Relaxed structures from a DFT study of C2H2 adsorbed on fluorinated monoclinic HfO2(-111), with 18.3 F per nm²

They can include metastable forms and reference structures, such as a clean host or a free molecule. Learned potentials proposed many of the starting structures, and made any amorphous part.

A slab (C2F48H2Hf36O48), relaxed in r2SCAN+rVV10 with the first 48 atoms held:
136
Lattice="11.8704 0 0 -4.9449 11.0328 0 0 0 32" pbc="T T F"
F 9.338 1.95 5.002
F 3.736 5.632 5
F -1.868 9.308 5
F 0.893 5.012 5.549
F 6.496 1.331 5.55
F 7.156 8.689 5.55
F 2.478 2.905 5.79
F 8.741 6.584 5.793
F 3.136 10.257 5.793
F -0.059 2.375 5.91
F 6.208 6.051 5.912
F 0.603 9.726 5.913
F 7.902 3.656 6.112
F 2.297 7.333 6.113
F -3.308 11.009 6.113
F 10.588 0.273 6.436
F 4.982 3.952 6.436
F -0.624 7.63 6.437
O 4.238 0.622 6.831
Hf 9.644 2.478 6.787
O -1.368 4.301 6.831
Hf 4.039 6.155 6.787
O 4.898 7.978 6.832
Hf -1.566 9.832 6.787
Hf 6.326 0.195 7.047
Hf 0.721 3.875 7.045
Hf 6.986 7.552 7.046
Hf 3.796 2.488 7.232
Hf -1.809 6.166 7.234
Hf 4.457 9.844 7.234
F 8.348 0.873 7.5
F 2.743 4.551 7.499
F -2.862 8.229 7.502
Hf 0.484 0.349 7.714
Hf 6.749 4.027 7.713
Hf 1.143 7.705 7.713
F 1.806 2.053 7.871
O 5.873 2.157 7.941
F 8.072 5.729 7.873
O 0.267 5.835 7.941
F 2.467 9.407 7.875
O 6.533 9.512 7.942
O -0.677 2.062 8.205
O 5.588 5.74 8.205
O -0.017 9.419 8.206
O 8.494 3.226 8.455
O 2.889 6.904 8.455
O -2.716 10.583 8.455
O 3.812 2.91 9.18
O -1.793 6.589 9.17
O 4.472 10.272 9.169
O 6.598 0.208 9.482
O 1.002 3.88 9.489
O 7.261 7.556 9.473
O 0.211 0.253 9.815
O 6.476 3.927 9.818
O 0.871 7.603 9.815
Hf 5.5 1.976 10.102
Hf -0.102 5.649 10.091
Hf 6.163 9.326 10.086
O 4.211 0.421 10.281
Hf -0.29 2.312 10.3
O -1.394 4.097 10.267
Hf 5.973 5.989 10.293
O 4.868 7.775 10.254
Hf 0.367 9.667 10.295
O 9.633 1.685 10.538
Hf 8.531 3.47 10.514
O 4.026 5.362 10.537
Hf 2.926 7.15 10.508
O -1.581 9.039 10.527
Hf -2.683 10.823 10.512
Hf 8.345 0.129 10.713
Hf 2.745 3.804 10.733
Hf -2.868 7.487 10.711
O 1.766 1.845 10.992
O 8.026 5.531 10.983
O 2.414 9.209 10.981
O 7.248 1.903 11.34
O 1.642 5.578 11.346
O -3.97 9.257 11.326
O -1.176 6.547 11.632
O 5.092 10.211 11.634
O 4.431 2.864 11.674
O 6.009 6.257 12.342
O -0.253 2.562 12.351
O 0.387 9.889 12.352
O 2.637 0.022 12.609
O 8.912 3.73 12.607
O 3.318 7.424 12.591
O 3.03 10.963 12.847
F 0.164 0.049 12.938
O 2.366 3.608 12.873
F 6.429 3.756 12.917
O -3.239 7.309 12.852
F 0.828 7.402 12.938
Hf 1.489 1.752 13.087
Hf 7.756 5.444 13.078
Hf 2.147 9.112 13.085
F 5.507 1.187 13.297
F -0.134 4.908 13.302
F 6.16 8.578 13.324
Hf 4.463 3.291 13.621
Hf -1.171 6.967 13.574
Hf 5.101 10.634 13.572
Hf 7.536 1.897 13.746
Hf 1.904 5.575 13.724
Hf -3.685 9.267 13.755
O 9.629 1.474 13.932
O 3.995 5.17 13.908
Hf -1.407 3.305 14.043
Hf 4.85 6.989 14.01
O -1.604 8.835 13.98
Hf -0.748 10.656 14.027
F 3.274 1.79 14.35
F -2.37 5.514 14.379
F 3.917 9.167 14.383
F 0.338 2.117 14.693
F 6.592 5.795 14.68
F 0.998 9.489 14.693
F 8.367 3.361 14.915
F 2.685 7.061 14.883
F -2.9 10.75 14.916
F 5.91 2.797 14.953
F 0.132 6.569 15.02
F 6.423 10.228 15.02
F 7.424 0.715 15.228
F 1.669 4.457 15.219
F 8.003 8.117 15.247
F 4.512 0.157 15.824
F -1.079 3.84 15.82
F 5.101 7.411 15.841
C 4.046 4.338 16.938
H 4.069 2.071 17.003
C 4.038 3.137 16.964
H 4.043 5.404 16.959

A slab (C2F48H2Hf36O48), relaxed in r2SCAN+rVV10 with the first 48 atoms held:
136
Lattice="11.8704 0 0 -4.9449 11.0328 0 0 0 32" pbc="T T F"
F 9.338 1.95 5.002
F 3.736 5.632 5
F -1.868 9.308 5
F 0.893 5.012 5.549
F 6.496 1.331 5.55
F 7.156 8.689 5.55
F 2.478 2.905 5.79
F 8.741 6.584 5.793
F 3.136 10.257 5.793
F -0.059 2.375 5.91
F 6.208 6.051 5.912
F 0.603 9.726 5.913
F 7.902 3.656 6.112
F 2.297 7.333 6.113
F -3.308 11.009 6.113
F 10.588 0.273 6.436
F 4.982 3.952 6.436
F -0.624 7.63 6.437
O 4.238 0.622 6.831
Hf 9.644 2.478 6.787
O -1.368 4.301 6.831
Hf 4.039 6.155 6.787
O 4.898 7.978 6.832
Hf -1.566 9.832 6.787
Hf 6.326 0.195 7.047
Hf 0.721 3.875 7.045
Hf 6.986 7.552 7.046
Hf 3.796 2.488 7.232
Hf -1.809 6.166 7.234
Hf 4.457 9.844 7.234
F 8.348 0.873 7.5
F 2.743 4.551 7.499
F -2.862 8.229 7.502
Hf 0.484 0.349 7.714
Hf 6.749 4.027 7.713
Hf 1.143 7.705 7.713
F 1.806 2.053 7.871
O 5.873 2.157 7.941
F 8.072 5.729 7.873
O 0.267 5.835 7.941
F 2.467 9.407 7.875
O 6.533 9.512 7.942
O -0.677 2.062 8.205
O 5.588 5.74 8.205
O -0.017 9.419 8.206
O 8.494 3.226 8.455
O 2.889 6.904 8.455
O -2.716 10.583 8.455
O 3.812 2.91 9.179
O -1.793 6.589 9.17
O 4.472 10.272 9.17
O 6.598 0.208 9.482
O 1.002 3.88 9.489
O 7.26 7.556 9.473
O 0.211 0.252 9.815
O 6.476 3.927 9.817
O 0.871 7.603 9.815
Hf 5.5 1.976 10.101
Hf -0.102 5.649 10.091
Hf 6.163 9.326 10.086
O 4.211 0.42 10.281
Hf -0.29 2.312 10.3
O -1.394 4.097 10.267
Hf 5.972 5.989 10.293
O 4.868 7.775 10.255
Hf 0.367 9.667 10.295
O 9.633 1.685 10.538
Hf 8.531 3.47 10.514
O 4.026 5.362 10.537
Hf 2.926 7.15 10.508
O -1.581 9.039 10.528
Hf -2.683 10.823 10.512
Hf 8.345 0.129 10.714
Hf 2.745 3.803 10.732
Hf -2.868 7.487 10.711
O 1.766 1.845 10.992
O 8.026 5.531 10.983
O 2.414 9.209 10.981
O 7.248 1.903 11.339
O 1.642 5.578 11.346
O -3.97 9.258 11.327
O -1.176 6.547 11.632
O 5.092 10.211 11.634
O 4.431 2.864 11.672
O 6.008 6.255 12.343
O -0.253 2.562 12.351
O 0.387 9.889 12.352
O 2.638 0.023 12.609
O 8.912 3.731 12.607
O 3.318 7.423 12.592
O 3.029 10.963 12.848
F 0.164 0.049 12.938
O 2.365 3.608 12.872
F 6.43 3.755 12.918
O -3.239 7.308 12.852
F 0.828 7.402 12.938
Hf 1.489 1.752 13.088
Hf 7.756 5.443 13.078
Hf 2.147 9.112 13.085
F 5.507 1.187 13.298
F -0.134 4.908 13.303
F 6.159 8.577 13.323
Hf 4.462 3.291 13.619
Hf -1.171 6.967 13.574
Hf 5.1 10.634 13.573
Hf 7.535 1.896 13.748
Hf 1.904 5.574 13.725
Hf -3.686 9.267 13.755
O 9.628 1.475 13.933
O 3.995 5.169 13.909
Hf -1.407 3.305 14.043
Hf 4.85 6.988 14.013
O -1.605 8.835 13.98
Hf -0.748 10.655 14.028
F 3.274 1.791 14.352
F -2.37 5.514 14.38
F 3.916 9.168 14.384
F 0.337 2.116 14.694
F 6.593 5.796 14.681
F 0.997 9.488 14.693
F 8.365 3.362 14.914
F 2.686 7.059 14.885
F -2.901 10.751 14.915
F 5.906 2.798 14.955
F 0.132 6.569 15.021
F 6.424 10.228 15.019
F 7.422 0.715 15.23
F 1.669 4.455 15.219
F 8.003 8.118 15.247
F 4.511 0.155 15.825
F -1.08 3.839 15.821
F 5.104 7.414 15.841
H 4.081 2.068 17.009
C 4.038 3.134 16.977
C 4.033 4.335 16.956
H 4.018 5.401 16.981

A slab (C2F48H2Hf36O48), relaxed in r2SCAN+rVV10 with the first 48 atoms held:
136
Lattice="11.8704 0 0 -4.9449 11.0328 0 0 0 32" pbc="T T F"
F 9.338 1.95 5.002
F 3.736 5.632 5
F -1.868 9.308 5
F 0.893 5.012 5.549
F 6.496 1.331 5.55
F 7.156 8.689 5.55
F 2.478 2.905 5.79
F 8.741 6.584 5.793
F 3.136 10.257 5.793
F -0.059 2.375 5.91
F 6.208 6.051 5.912
F 0.603 9.726 5.913
F 7.902 3.656 6.112
F 2.297 7.333 6.113
F -3.308 11.009 6.113
F 10.588 0.273 6.436
F 4.982 3.952 6.436
F -0.624 7.63 6.437
O 4.238 0.622 6.831
Hf 9.644 2.478 6.787
O -1.368 4.301 6.831
Hf 4.039 6.155 6.787
O 4.898 7.978 6.832
Hf -1.566 9.832 6.787
Hf 6.326 0.195 7.047
Hf 0.721 3.875 7.045
Hf 6.986 7.552 7.046
Hf 3.796 2.488 7.232
Hf -1.809 6.166 7.234
Hf 4.457 9.844 7.234
F 8.348 0.873 7.5
F 2.743 4.551 7.499
F -2.862 8.229 7.502
Hf 0.484 0.349 7.714
Hf 6.749 4.027 7.713
Hf 1.143 7.705 7.713
F 1.806 2.053 7.871
O 5.873 2.157 7.941
F 8.072 5.729 7.873
O 0.267 5.835 7.941
F 2.467 9.407 7.875
O 6.533 9.512 7.942
O -0.677 2.062 8.205
O 5.588 5.74 8.205
O -0.017 9.419 8.206
O 8.494 3.226 8.455
O 2.889 6.904 8.455
O -2.716 10.583 8.455
O 3.812 2.911 9.168
O -1.794 6.594 9.169
O 4.472 10.266 9.181
O 6.607 0.203 9.49
O 0.995 3.879 9.472
O 7.258 7.563 9.482
O 0.21 0.249 9.818
O 6.477 3.925 9.815
O 0.871 7.608 9.814
Hf 5.503 1.972 10.09
Hf -0.102 5.649 10.085
Hf 6.16 9.331 10.103
O 4.211 0.42 10.267
Hf -0.293 2.312 10.293
O -1.397 4.097 10.253
Hf 5.972 5.989 10.295
O 4.871 7.776 10.281
Hf 0.371 9.667 10.3
O 9.631 1.684 10.537
Hf 8.531 3.472 10.508
O 4.024 5.362 10.527
Hf 2.922 7.145 10.511
O -1.577 9.04 10.538
Hf -2.679 10.826 10.514
Hf 8.35 0.126 10.734
Hf 2.737 3.81 10.709
Hf -2.866 7.484 10.713
O 1.761 1.854 10.982
O 8.019 5.531 10.981
O 2.426 9.2 10.992
O 7.247 1.9 11.346
O 1.635 5.58 11.326
O -3.962 9.258 11.34
O 4.429 2.869 11.631
O -1.173 6.534 11.634
O 5.091 10.219 11.675
O -0.257 2.579 12.342
O 5.992 6.211 12.352
O 0.407 9.917 12.351
O 2.647 0.054 12.606
O 8.924 3.747 12.59
O 3.297 7.375 12.609
O -3.236 7.285 12.847
F 0.163 0.079 12.916
O 2.367 3.631 12.851
F 6.433 3.724 12.936
F 0.824 7.404 12.937
O 3.025 10.963 12.874
Hf 1.491 1.766 13.078
Hf 7.752 5.434 13.085
Hf 2.149 9.107 13.088
F 5.471 1.231 13.301
F -0.106 4.901 13.323
F 6.167 8.543 13.297
Hf 4.434 3.289 13.572
Hf -1.165 6.957 13.572
Hf 5.122 10.647 13.623
Hf 7.508 1.898 13.725
Hf -3.675 9.251 13.746
Hf 1.92 5.59 13.754
O 9.6 1.493 13.909
O -1.582 8.83 13.931
Hf -1.415 3.312 14.011
O 4.001 5.157 13.981
Hf 4.857 6.977 14.027
Hf -0.747 10.66 14.043
F 3.934 9.144 14.349
F 3.235 1.837 14.379
F -2.349 5.49 14.384
F 0.328 2.119 14.68
F 6.602 5.81 14.693
F 0.998 9.472 14.694
F 8.288 3.385 14.881
F 2.704 7.073 14.915
F -2.844 10.717 14.914
F 5.737 2.892 15.019
F 0.158 6.552 15.019
F 6.571 10.153 14.954
F 7.271 0.78 15.22
F 1.737 4.441 15.246
F 8.083 8.069 15.228
F 4.524 0.162 15.821
F -1.165 3.732 15.841
F 5.172 7.511 15.824
C 9.637 0.645 16.93
H 9.621 1.71 16.957
H 4.744 9.412 16.994
C 4.699 10.477 16.956
